Relaxed structures from a DFT study of the aqueous oxidation of the Si-Si bond of Si(SiH3)2F-SiH3 (a cluster model of silicon) by HO2⁻; 3 further explicit waters, multistep oxidation

They can include metastable forms and fragments. Learned potentials proposed many of the starting structures.

The reactants' complex (1 F, 16 H, 5 O and 4 Si atoms, charge -1, singlet), relaxed in B3LYP-D4 in a continuum of water:
26
pbc="F F F"
F -1.758 -2.967 1.696
Si -0.885 -1.792 0.86
Si -2.006 -1.646 -1.196
Si -1.067 0.079 2.271
Si 1.275 -2.707 0.771
O -0.624 1.997 -2.534
O -0.615 2.102 -1.074
O 1.411 3.662 -0.481
O 0.467 -0.043 -0.394
O 2.549 1.423 0.801
H -1.088 -1.969 -2.32
H -2.552 -0.281 -1.421
H -3.146 -2.605 -1.251
H -1.561 1.278 1.547
H -2.022 -0.214 3.376
H 0.246 0.411 2.883
H 2.228 -1.895 1.573
H 1.285 -4.093 1.318
H 1.778 -2.765 -0.627
H -0.011 0.863 -0.686
H 1.876 3.876 -1.303
H 1.874 0.796 0.46
H 0.621 3.093 -0.762
H 0.895 -0.375 -1.197
H -1.44 1.497 -2.704
H 2.268 2.274 0.396

The products' complex (1 F, 16 H, 5 O and 4 Si atoms, charge -1, singlet), relaxed in B3LYP-D4 in a continuum of water:
26
pbc="F F F"
F -1.434 -2.237 -1.561
Si -0.551 -1.098 -0.457
Si -2.029 -1.83 1.229
Si 1.385 -2.305 -1.06
Si 1.423 0.094 1.734
O -1.441 2.218 1.111
O 0.248 0.109 0.601
O 0.996 1.92 -2.166
O -1.009 0.184 -1.484
O 0.578 3.799 -0.116
H -1.71 -1.314 2.593
H -3.429 -1.401 0.931
H -2.068 -3.318 1.336
H 1.289 -3.736 -0.651
H 1.552 -2.301 -2.544
H 2.664 -1.789 -0.489
H 2.713 0.591 1.187
H 1.025 0.979 2.86
H 1.645 -1.277 2.268
H -0.89 1.425 0.902
H 0.28 1.278 -1.931
H 1.82 1.427 -2.035
H -1.519 -0.127 -2.247
H -2.172 2.182 0.476
H -0.153 3.352 0.361
H 0.787 3.174 -0.846

An intermediate (1 F, 16 H, 5 O and 4 Si atoms, charge -1, singlet), relaxed in B3LYP-D4 in a continuum of water:
26
pbc="F F F"
F -0.095 -2.972 -1.348
Si 0.296 -1.238 -0.816
Si 2.203 -2.134 0.229
Si -1.774 -1.336 0.294
Si 0.386 -0.709 -3.105
O -1.238 2.318 -0.823
O -0.763 3.466 -0.085
O 0.599 0.507 -0.235
O -1.353 2.729 2.442
O 0.503 0.737 2.439
H 3.134 -1.108 0.784
H 2.999 -2.978 -0.708
H 1.82 -3.022 1.366
H -2.873 -1.605 -0.679
H -2.165 -0.117 1.056
H -1.787 -2.472 1.26
H 0.892 0.665 -3.394
H 1.257 -1.658 -3.857
H -0.968 -0.804 -3.727
H -1.034 3.25 0.851
H 1.445 0.877 -0.532
H 0.599 0.655 1.45
H -0.531 1.628 -0.633
H -2.223 2.304 2.496
H 1.369 1.032 2.756
H -0.699 1.986 2.521

An intermediate (1 F, 16 H, 5 O and 4 Si atoms, charge -1, singlet), relaxed in B3LYP-D4 in a continuum of water:
26
pbc="F F F"
F 2.568 0.021 1.765
Si 1.161 -0.071 0.621
Si 2.641 -0.879 -1.021
Si 0.899 2.252 0.893
Si 0.16 -1.593 2.121
O -0.213 0.534 -1.682
O -0.362 -0.254 -0.464
O -2.517 2.05 -1.596
O -0.885 -2.734 -1.469
O -2.745 0.479 0.644
H 1.99 -1.459 -2.23
H 3.513 -1.948 -0.452
H 3.565 0.192 -1.498
H -0.374 2.822 0.372
H 2.009 3.003 0.236
H 0.966 2.612 2.34
H 1.048 -2.777 2.306
H -1.182 -2.114 1.739
H 0.014 -0.962 3.465
H -0.687 -1.837 -1.098
H -1.013 1.121 -1.661
H -2.323 2.963 -1.337
H -3.367 -0.261 0.593
H -0.182 -2.886 -2.117
H -2.792 1.602 -0.76
H -1.891 0.124 0.29

An intermediate (1 F, 16 H, 5 O and 4 Si atoms, charge -1, singlet), relaxed in B3LYP-D4 in a continuum of water:
26
pbc="F F F"
F 2.421 2.337 0.17
Si 1.22 1.11 -0.112
Si -0.228 2.511 -1.322
Si 2.697 -0.28 -1.308
Si 0.804 0.73 2.17
O -1.501 -0.013 0.135
O -0.253 -0.387 -0.52
O -2.211 -2.025 1.651
O 0.058 -2.884 0.401
O -3.243 -0.239 -1.808
H -1.037 1.803 -2.347
H 0.58 3.543 -2.036
H -1.16 3.255 -0.43
H 2.121 -1.593 -1.703
H 3.143 0.409 -2.552
H 3.919 -0.546 -0.498
H -0.232 1.651 2.713
H 2.054 1.011 2.937
H 0.403 -0.663 2.493
H -0.056 -1.313 -0.19
H -1.959 -1.205 1.11
H -2.071 -1.773 2.576
H -0.73 -2.777 0.989
H 0.815 -2.956 1.002
H -2.989 0.433 -2.457
H -2.564 -0.139 -1.064

An intermediate (1 F, 16 H, 5 O and 4 Si atoms, charge -1, singlet), relaxed in B3LYP-D4 in a continuum of water:
26
pbc="F F F"
F 3.23 0.205 2.143
Si 2.073 0.201 0.919
Si 3.263 -0.525 -0.976
Si 1.602 2.497 0.684
Si 0.286 -1.153 1.696
O 0.195 -0.101 -0.877
O -0.164 -1.326 -0.186
O -1.852 1.573 -0.403
O -2.495 -2.215 -1.078
O -3.968 0.051 -1.185
H 2.789 -1.848 -1.464
H 4.718 -0.666 -0.675
H 3.142 0.439 -2.104
H 2.785 3.332 1.04
H 0.484 2.929 1.57
H 1.219 2.832 -0.714
H 0.786 -1.117 3.17
H 0.143 -2.648 1.657
H -0.978 -0.396 1.967
H -1.601 -1.889 -0.76
H -0.576 0.511 -0.7
H -1.908 1.714 0.554
H -3.491 -0.821 -1.164
H -2.329 -2.616 -1.944
H -2.675 1.071 -0.638
H -4.68 -0.033 -0.532
